Relaxed structures: amorphous Co73Zr15Ni12

A learned potential made each cell by melting and quenching, and DFT then relaxed it at 0 K.

A cell of the glass, with its volume free (Co72Ni12Zr15), relaxed in r2SCAN:
99
Lattice="10.7395 0 0 0 10.7395 0 0 0 10.7395" pbc="T T T"
Co 3.912 8.1 0.251
Co 5.18 4.336 0.513
Co 9.714 4.836 0.513
Co 2.882 6.066 0.514
Co 6.684 10.087 0.462
Zr 6.541 7.55 0.677
Co 3.993 2.082 0.792
Co 7.583 3.301 0.919
Zr 9.344 8.991 0.98
Co 1.67 2.046 1.243
Co 9.865 2.663 1.209
Co 0.289 6.743 1.335
Co 1.213 4.472 1.428
Zr 2.779 10.243 1.386
Ni 10.421 0.546 1.72
Co 8.606 6.412 1.9
Co 5.184 0.364 1.964
Co 3.387 4.145 2.138
Co 4.603 6.395 2.112
Zr 7.721 0.987 2.289
Co 6.727 5.004 2.312
Ni 0.819 9.094 2.291
Co 5.667 2.853 2.378
Co 4.95 8.743 2.598
Co 8.715 3.809 2.934
Co 7.426 9.076 2.956
Co 0.653 2.951 3.122
Co 10.531 5.266 3.098
Zr 2.238 6.936 3.191
Co 9.986 7.626 3.357
Co 6.504 6.934 3.518
Ni 1.104 0.483 3.623
Zr 3.279 1.951 3.604
Co 9.629 9.989 3.573
Ni 9.619 1.706 3.832
Ni 2.999 9.506 3.952
Ni 5.288 10.65 4.196
Co 8.556 5.988 4.251
Co 6.187 2.043 4.457
Co 1.717 4.48 4.477
Zr 4.643 4.827 4.453
Co 7.224 4.149 4.69
Ni 4.33 7.438 4.671
Co 0.708 8.987 4.705
Co 7.788 10.705 4.815
Co 6.282 8.7 5.018
Co 9.817 3.983 5.077
Ni 0.378 6.463 5.192
Co 0.746 2.363 5.469
Co 10.146 0.358 5.657
Co 8.182 2.108 5.751
Co 6.551 6.318 5.811
Zr 8.797 8.325 5.768
Co 4.353 1.617 5.945
Zr 2.167 0.205 6.026
Co 2.417 8.149 6.127
Ni 4.369 9.568 6.101
Co 3.095 3.508 6.234
Co 2.703 5.899 6.182
Co 6.289 0.548 6.501
Co 5.881 3.392 6.485
Co 9.214 5.837 6.517
Co 0.633 4.365 6.88
Co 0.276 9.374 6.93
Co 7.995 4.091 7.107
Co 4.684 7.444 7.126
Co 6.635 9.069 7.225
Co 9.819 2.46 7.448
Co 8.635 10.664 7.396
Co 4.701 5.177 7.508
Co 1.86 2.231 7.71
Zr 0.513 6.991 7.828
Ni 4.282 0.21 7.962
Co 7.291 2.033 8.041
Co 0.311 0.551 8.218
Co 2.469 4.669 8.292
Zr 7.306 6.641 8.308
Zr 4.478 2.608 8.704
Co 9.656 5.038 8.684
Zr 2.513 9.404 8.739
Co 3.035 6.885 8.821
Co 6.465 0.064 8.908
Co 6.397 4.148 8.999
Co 5.258 8.659 9.148
Ni 10.22 9.129 9.095
Ni 7.908 8.961 9.334
Co 8.523 3.305 9.564
Zr 0.489 3.027 9.712
Co 5.002 6.066 9.741
Co 2.466 1.127 9.754
Zr 8.904 0.788 9.937
Co 0.964 5.678 10.007
Co 9.383 6.933 10.126
Co 4.581 0.027 10.329
Co 2.863 3.848 10.466
Co 0.704 10.579 10.55
Co 6.239 1.794 10.632
Co 7.501 5.354 10.65
Co 1.322 8.1 10.599

A cell of the glass, with its volume free (Co74Ni12Zr15), relaxed in r2SCAN:
101
Lattice="10.7975 0 0 0 10.7975 0 0 0 10.7975" pbc="T T T"
Co 4.142 2.385 0.362
Zr 6.42 6.114 0.425
Zr 9.949 0.035 0.459
Co 1.192 8.932 0.639
Co 2.724 0.518 0.675
Co 2.317 4.373 0.84
Zr 3.299 7.014 0.798
Ni 0.826 2.008 1.029
Co 5.558 8.597 1.115
Co 7.577 1.423 1.199
Co 7.837 3.966 1.157
Co 0.653 6.481 1.467
Ni 3.494 9.395 1.586
Co 5.892 2.894 1.809
Co 9.441 2.635 2.049
Co 4.445 4.725 2.02
Co 7.239 10.026 1.995
Co 9.103 5.584 2.141
Co 5.031 0.66 2.158
Co 0.578 4.103 2.401
Co 1.063 10.673 2.4
Co 7.261 7.641 2.468
Zr 9.764 8.375 2.59
Ni 9.229 0.313 2.792
Zr 2.934 2.606 2.777
Co 2.359 5.635 2.943
Ni 4.686 7.069 2.921
Co 6.485 5.403 3.063
Co 3.134 10.739 3.376
Co 0.347 1.886 3.498
Co 5.338 9.386 3.468
Ni 6.899 1.109 3.607
Co 7.669 3.467 3.64
Co 0.17 6.087 3.72
Zr 2.041 8.344 3.672
Co 5.382 3.242 3.992
Co 9.873 3.896 4.122
Ni 8.099 9.406 4.257
Co 3.965 5.179 4.42
Co 8.475 5.996 4.415
Co 4.666 1.112 4.525
Co 10.731 10.105 4.458
Co 1.502 3.901 4.623
Co 6.454 7.553 4.615
Zr 9.054 1.289 5.069
Co 10.119 7.889 5.123
Zr 1.882 0.909 5.348
Co 4.268 7.479 5.256
Co 2.056 6.377 5.374
Co 3.693 3.167 5.571
Co 3.704 9.715 5.563
Zr 6.242 5.072 5.825
Zr 6.36 10.316 5.903
Co 6.384 2.262 5.98
Co 8.446 3.618 6.019
Zr 10.505 5.406 6.174
Co 7.95 7.703 6.306
Co 1.089 8.826 6.34
Co 0.026 2.649 6.495
Co 9.185 9.772 6.482
Ni 4.172 1.071 6.818
Ni 1.969 4.214 6.903
Co 3.856 5.696 6.867
Co 5.678 7.611 7.186
Co 0.172 0.221 7.251
Co 8.251 5.624 7.432
Co 3.329 8.143 7.397
Co 8.602 1.327 7.636
Co 1.589 6.677 7.629
Co 9.886 7.844 7.661
Co 2.474 10.333 7.658
Co 1.92 1.984 7.784
Ni 7.162 3.45 8.021
Co 4.801 9.874 8.028
Zr 4.408 3.322 8.142
Co 6.215 1.208 8.191
Co 9.559 3.671 8.156
Co 7.239 9.581 8.266
Ni 5.925 5.536 8.578
Co 10.372 5.819 8.709
Ni 7.641 7.339 8.845
Co 9.587 9.925 8.849
Co 0.935 8.753 8.866
Co 10.653 1.813 9.062
Co 2.036 4.786 9.123
Co 3.751 6.467 9.067
Co 3.617 0.94 9.154
Co 5.443 8.094 9.553
Co 1.316 0.135 9.679
Ni 8.179 5.018 9.723
Co 7.875 0.513 9.764
Co 3.19 9.216 9.822
Co 2.144 2.642 10.006
Co 1.345 6.79 10.045
Co 8.574 2.619 10.102
Co 6.264 3.253 10.208
Co 4.332 4.625 10.458
Zr 5.515 10.785 10.522
Zr 9.551 7.427 10.562
Zr 10.551 4.237 10.738
Co 7.645 9.072 10.672

A cell of the glass, with its volume free (Co72Ni12Zr15), relaxed in r2SCAN:
99
Lattice="10.7512 0 0 0 10.7512 0 0 0 10.7512" pbc="T T T"
Co 0.291 1.896 0.077
Co 9.325 6.412 0.096
Co 0.381 4.748 0.233
Zr 1.074 7.632 0.321
Ni 7.325 0.152 0.418
Co 2.488 1.079 0.463
Ni 4.131 2.899 0.57
Co 4.875 0.659 1.067
Zr 9.111 3.522 1.351
Co 9.299 0.72 1.5
Zr 5.945 7.177 1.462
Ni 0.876 10.208 1.46
Co 1.748 3.487 1.559
Co 3.371 6.877 1.595
Zr 9.045 8.791 1.64
Co 6.111 4.305 1.833
Zr 3.372 9.467 1.923
Co 3.757 4.582 2.044
Co 6.301 9.711 2.052
Co 0.623 1.643 2.345
Co 7.943 5.766 2.261
Co 10.211 6.12 2.27
Zr 6.609 1.803 2.602
Co 1.675 5.661 2.599
Ni 0.673 8.221 2.84
Zr 3.348 1.822 2.967
Co 0.03 3.986 3.382
Co 10.298 10.539 3.503
Co 9.142 1.925 3.562
Ni 7.477 7.885 3.554
Co 4.974 8.274 3.59
Co 4.121 5.986 3.716
Co 7.708 3.934 3.758
Ni 5.076 0.076 3.98
Co 5.271 3.994 3.98
Co 2.603 7.696 4
Co 1.76 10.185 4.002
Co 6.255 6.139 4.52
Zr 7.745 10.2 4.477
Co 0.742 1.846 4.559
Co 0.778 6.453 4.684
Zr 9.061 5.974 4.781
Zr 2.28 4.08 4.975
Co 10.259 8.708 4.956
Co 7.128 2.061 5.275
Co 4.739 2.337 5.314
Co 3.62 9.396 5.266
Ni 9.426 3.393 5.381
Co 2.81 0.973 5.499
Co 5.893 8.57 5.62
Co 9.579 0.999 5.699
Co 3.994 6.987 5.773
Co 6.884 4.38 6.027
Ni 8.084 7.915 5.986
Co 1.729 8.493 6.158
Co 0.785 10.672 6.209
Co 4.463 4.541 6.472
Co 0.021 4.792 6.735
Co 2.046 6.16 6.686
Zr 5.277 0.158 6.766
Co 0.63 2.425 6.795
Co 6.053 6.553 6.856
Co 10.603 7.321 6.933
Ni 7.843 0.289 7.032
Co 9.484 9.416 7.081
Co 3.197 2.267 7.348
Co 5.649 2.631 7.558
Zr 8.385 2.83 7.629
Co 2.904 10.206 7.645
Co 4.318 8.339 7.694
Co 2.073 4.258 7.95
Co 6.874 8.877 7.856
Co 10.095 0.789 8.131
Zr 8.431 6.308 8.052
Co 3.926 6.016 8.253
Co 0.746 9.522 8.252
Co 6.253 4.798 8.434
Co 1.958 7.579 8.564
Co 1.569 1.061 8.786
Ni 6.642 0.782 8.935
Co 0.057 3.247 8.914
Co 0.338 5.809 8.872
Co 4.16 3.743 8.976
Co 5.868 7.049 9.224
Co 8.465 10.01 9.238
Co 4.037 1.283 9.336
Co 9.976 8.105 9.294
Co 8.952 4.34 9.655
Zr 5.248 9.638 9.93
Ni 8.818 1.668 9.997
Co 2.157 3.075 9.979
Ni 2.438 9.778 10.02
Co 3.713 7.552 10.182
Co 7.66 8.049 10.241
Co 10.543 10.43 10.212
Zr 6.445 2.835 10.285
Co 2.544 5.384 10.253
Co 4.836 5.266 10.621
Co 7.206 5.522 10.646

A cell of the glass, with its volume free (Co74Ni12Zr15), relaxed in r2SCAN:
101
Lattice="10.8159 0 0 0 10.8159 0 0 0 10.8159" pbc="T T T"
Co 6.325 4.18 0.028
Ni 6.968 9.959 0.043
Co 10.106 3.263 0.141
Zr 1.042 7.9 0.265
Zr 8.947 0.754 0.44
Co 7.496 7.732 0.708
Co 4.767 10.619 0.767
Co 7.847 2.933 1.047
Co 0.633 5.037 1.075
Co 8.007 5.453 1.137
Co 3.615 8.247 1.143
Zr 5.082 6.005 1.193
Co 2.825 1.555 1.284
Co 2.333 10.138 1.313
Ni 10.768 9.995 1.528
Co 2.798 3.891 1.563
Co 0.763 2.504 1.832
Zr 5.142 2.54 1.913
Co 9.614 7.651 1.957
Co 5.864 8.791 1.955
Ni 2.431 6.347 2.145
Co 6.733 0.42 2.198
Co 8.352 9.553 2.385
Zr 9.499 4.079 2.755
Co 6.556 4.529 2.808
Co 9.714 1.096 2.974
Co 1.685 8.517 2.985
Ni 0.251 6.433 3.089
Co 1.334 0.452 3.185
Co 4.294 7.537 3.333
Zr 3.964 10.396 3.323
Ni 7.478 2.385 3.43
Ni 1.471 4.506 3.406
Co 3.923 4.878 3.361
Co 2.943 2.428 3.566
Zr 7.45 6.828 3.599
Co 10.442 9.617 3.744
Co 6.404 9.442 4.072
Co 0.62 2.53 4.2
Co 5.702 1.092 4.309
Ni 8.089 0.305 4.559
Co 5.341 3.462 4.638
Co 2.337 6.615 4.574
Co 8.653 8.754 4.747
Ni 7.689 4.401 4.9
Co 9.269 2.519 5.025
Co 5.235 5.783 5.008
Co 0.092 7.677 5
Co 10.602 0.507 5.214
Zr 10.218 5.155 5.512
Co 4.264 8.05 5.526
Zr 1.958 9.546 5.55
Co 2.125 1.294 5.565
Zr 2.621 4.104 5.762
Co 4.225 1.786 6.033
Ni 6.725 7.923 6.008
Zr 6.966 2.206 6.37
Co 0.291 2.6 6.492
Zr 5.436 10.213 6.465
Co 9.056 7.429 6.613
Co 10.446 9.37 6.686
Co 8.096 9.853 6.712
Co 4.008 6.262 6.991
Co 9.244 1.071 7.052
Zr 7.014 5.57 7.055
Ni 8.926 3.614 7.318
Zr 1.334 6.894 7.273
Co 0.785 0.547 7.448
Co 4.654 3.893 7.372
Co 3.52 8.766 7.663
Co 3.091 0.213 7.828
Co 2.49 2.453 8.042
Co 0.535 4.215 7.994
Co 5.521 7.7 8.084
Co 9.574 5.824 8.18
Co 5.082 1.686 8.256
Co 2.711 4.832 8.518
Co 1.333 9.255 8.479
Co 7.295 0.187 8.601
Co 6.526 3.542 8.727
Ni 10.156 8.012 8.75
Co 7.62 8.572 8.812
Co 9.691 10.389 8.809
Co 10.545 2.23 8.854
Co 8.299 2.123 9.139
Co 4.945 5.595 9.176
Co 5.216 10.196 9.154
Co 3.168 7.221 9.34
Co 8.563 4.396 9.676
Co 0.639 5.725 9.679
Co 7.106 6.291 9.706
Co 3.633 1.202 10.015
Co 3.16 9.532 9.97
Co 4.161 3.484 10.078
Zr 1.079 0.529 10.187
Ni 1.658 3.258 10.272
Co 5.374 8.157 10.349
Co 6.215 1.505 10.405
Co 9.412 6.606 10.527
Co 9.29 9.025 10.705
Co 2.783 5.488 10.755
